Relaxed structures from a DFT study of the aqueous equilibrium [Cu(H2O)6]²⁺ + C3H5NO2S²⁻ ⇌ [Cu(C3H5NO2S)(H2O)3] + 3 H2O; ligand, in any protonation state: L-cysteinate

They can include metastable forms and fragments. Learned potentials proposed many of the starting structures.

A dissolved species (3 C, 1 Cu, 11 H, 1 N, 5 O and 1 S atoms, doublet), relaxed in B3LYP-D4 in a continuum of water:
22
pbc="F F F"
Cu -0.449 0.445 0.889
N 0.151 -1.2 -0.115
C 0.009 -1.072 -1.583
C -1.375 -0.503 -1.882
S -1.643 1.065 -0.964
C 1.156 -0.24 -2.2
O 1.079 -0.013 -3.43
O 2.116 0.112 -1.452
H 1.12 -1.419 0.132
H -0.423 -1.98 0.216
H 0.092 -2.072 -2.046
H -2.141 -1.238 -1.594
H -1.478 -0.308 -2.957
O 1.685 1.356 0.879
O -1.17 2.014 2.018
O 0.122 -0.405 2.778
H -0.294 -1.264 2.96
H 1.644 2.308 0.703
H -2.104 2.233 1.863
H 1.078 -0.579 2.806
H -1.104 1.818 2.968
H 1.93 0.94 0.01

A dissolved species (3 C, 1 Cu, 9 H, 1 N, 4 O and 1 S atoms, doublet), relaxed in B3LYP-D4 in a continuum of water:
19
pbc="F F F"
Cu 0.289 -0.867 -0.872
N 0.087 -0.497 1.085
C 0.12 0.966 1.292
C 1.434 1.489 0.713
S 1.678 0.92 -1.018
C -1.138 1.644 0.694
O -1.172 2.894 0.749
O -2.061 0.907 0.233
H -0.781 -0.898 1.45
H 0.858 -0.936 1.598
H 0.094 1.19 2.373
H 2.269 1.133 1.335
H 1.445 2.587 0.727
O 0.755 -1.769 -2.625
O -1.738 -1.388 -1.07
H 1.686 -2.026 -2.736
H -2.052 -0.604 -0.535
H -2.008 -2.178 -0.575
H 0.234 -2.567 -2.819

A dissolved species (3 C, 1 Cu, 11 H, 1 N, 5 O and 1 S atoms, doublet), relaxed in B3LYP-D4 in a continuum of water:
22
pbc="F F F"
Cu 0.478 0.932 0.3
N -0.846 -0.542 0.685
C -1.482 -1.088 -0.533
C -1.933 0.081 -1.403
S -0.531 1.22 -1.735
C -0.547 -2.074 -1.272
O -0.963 -2.524 -2.365
O 0.541 -2.405 -0.713
H -1.565 -0.15 1.3
H -0.382 -1.289 1.21
H -2.367 -1.685 -0.248
H -2.326 -0.288 -2.359
H -2.741 0.625 -0.889
O 2.251 -0.558 0.201
O 1.753 2.533 0.03
O 0.985 1.129 2.379
H 2.851 -0.319 -0.521
H 1.697 -1.303 -0.153
H 2.035 2.893 0.888
H 1.374 3.285 -0.454
H 1.501 0.363 2.682
H 0.215 1.162 2.969

A dissolved species (3 C, 1 Cu, 11 H, 1 N, 5 O and 1 S atoms, doublet), relaxed in B3LYP-D4 in a continuum of water:
22
pbc="F F F"
Cu -0.346 0.499 0.891
N 0.101 -1.139 -0.201
C -0.181 -0.979 -1.644
C -1.569 -0.364 -1.794
S -1.692 1.193 -0.829
C 0.924 -0.167 -2.359
O 0.736 0.074 -3.575
O 1.958 0.155 -1.702
H 1.083 -1.39 -0.055
H -0.459 -1.911 0.172
H -0.174 -1.972 -2.13
H -2.325 -1.082 -1.443
H -1.773 -0.145 -2.851
O 1.762 1.423 0.648
O -0.948 2.05 2.112
O 0.37 -0.405 2.708
H -0.328 -0.876 3.192
H 1.945 0.952 -0.207
H -1.913 2.151 2.17
H 1.077 -1.06 2.586
H -0.645 1.934 3.028
H 2.399 1.061 1.283

A dissolved species with 12 outer waters (3 C, 1 Cu, 35 H, 1 N, 17 O and 1 S atoms, doublet), relaxed in B3LYP-D4 in a continuum of water:
58
pbc="F F F"
Cu -0.803 0.075 1.023
N 0.023 -1.759 1.152
C -0.217 -2.517 -0.09
C -1.726 -2.61 -0.301
S -2.516 -0.955 -0.164
C 0.538 -1.893 -1.286
O 0.201 -2.232 -2.434
O 1.506 -1.098 -1.02
H 1.02 -1.712 1.373
H -0.427 -2.231 1.945
H 0.191 -3.54 0.008
H -2.156 -3.273 0.463
H -1.947 -3.034 -1.288
O 1.203 0.863 0.834
O -1.535 1.946 0.802
O -0.924 0.271 3.305
H -1.126 -0.648 3.607
H 1.298 1.73 0.361
H -1.947 2.053 -0.098
H 0.006 0.45 3.575
H -2.235 2.098 1.484
H 1.516 0.182 0.191
O -3.033 2.02 3.072
H -3.85 1.5 3.042
H -2.333 1.38 3.342
O -0.475 2.325 -3.499
H -0.261 3.269 -3.443
H 0.319 1.862 -3.117
O 1.779 1.098 -2.619
H 1.709 0.243 -2.127
H 2.187 0.896 -3.496
O -4.036 -1.672 2.562
H -4.37 -0.858 2.973
H -3.651 -1.374 1.7
O -1.637 -2.328 3.699
H -1.725 -2.743 4.569
H -2.561 -2.179 3.374
O 0.139 1.438 -6.067
H -0.168 1.817 -5.209
H 0.125 2.18 -6.691
O 1.594 3.051 -0.711
H 1.792 2.466 -1.48
H 2.428 3.502 -0.51
O 2.623 0.618 -5.194
H 3.31 1.219 -5.519
H 1.783 0.935 -5.61
O 3.621 -2.069 0.475
H 2.881 -1.713 -0.07
H 4.371 -1.484 0.288
O 2.864 -2.016 3.174
H 3.151 -2.014 2.234
H 2.532 -1.107 3.332
O 1.802 0.596 3.465
H 1.743 0.801 2.5
H 2.31 1.317 3.866
O -2.526 1.886 -1.712
H -1.797 2.061 -2.358
H -2.585 0.912 -1.676

A dissolved species with 12 outer waters (3 C, 1 Cu, 37 H, 1 N, 18 O and 1 S atoms, doublet), relaxed in B3LYP-D4 in a continuum of water:
61
pbc="F F F"
Cu -0.573 0.053 0.35
N 0.563 -1.389 -0.484
C 0.716 -1.28 -1.946
C -0.667 -1.087 -2.563
S -1.575 0.277 -1.732
C 1.723 -0.189 -2.357
O 1.771 0.107 -3.571
O 2.471 0.312 -1.458
H 1.471 -1.426 -0.02
H 0.083 -2.272 -0.271
H 1.144 -2.221 -2.34
H -1.244 -2.016 -2.454
H -0.58 -0.861 -3.632
O 1.138 1.634 0.531
O -1.835 1.411 1.207
O -0.11 -0.686 2.288
H 0.065 -1.675 2.309
H 0.847 2.54 0.256
H -2.697 1.512 0.735
H 0.728 -0.263 2.598
H -2.082 1.116 2.115
H 1.688 1.279 -0.202
O -3.375 -2.035 -0.219
H -3.762 -1.613 0.587
H -2.956 -1.288 -0.7
O 2.256 0.602 2.697
H 1.921 1.208 1.986
H 2.542 1.162 3.434
O -4.506 -0.65 1.896
H -4.572 0.151 1.337
H -3.807 -0.432 2.549
O -0.412 3.168 -2.751
H -0.699 2.257 -2.517
H 0.454 3.054 -3.217
O 3.761 2.721 -1.744
H 3.35 1.826 -1.652
H 3.438 3.218 -0.977
O -2.362 0.093 3.556
H -1.486 -0.297 3.32
H -2.288 0.429 4.461
O 2.037 2.805 -3.972
H 1.999 1.819 -3.94
H 2.669 3.009 -3.248
O 3.698 -0.872 0.776
H 3.318 -0.464 -0.033
H 3.307 -0.359 1.516
O 0.326 4.08 -0.311
H -0.469 4.373 0.16
H 0.009 3.815 -1.216
O 0.337 -3.299 2.311
H 1.244 -3.388 1.93
H -0.272 -3.569 1.584
O -4.295 1.495 0.02
H -4.792 2.327 -0.032
H -4.297 1.137 -0.883
O -1.295 -3.729 0.147
H -1.548 -4.601 -0.19
H -2.098 -3.152 0.046
O 2.852 -3.449 1.18
H 3.199 -2.532 1.035
H 3.527 -3.897 1.71
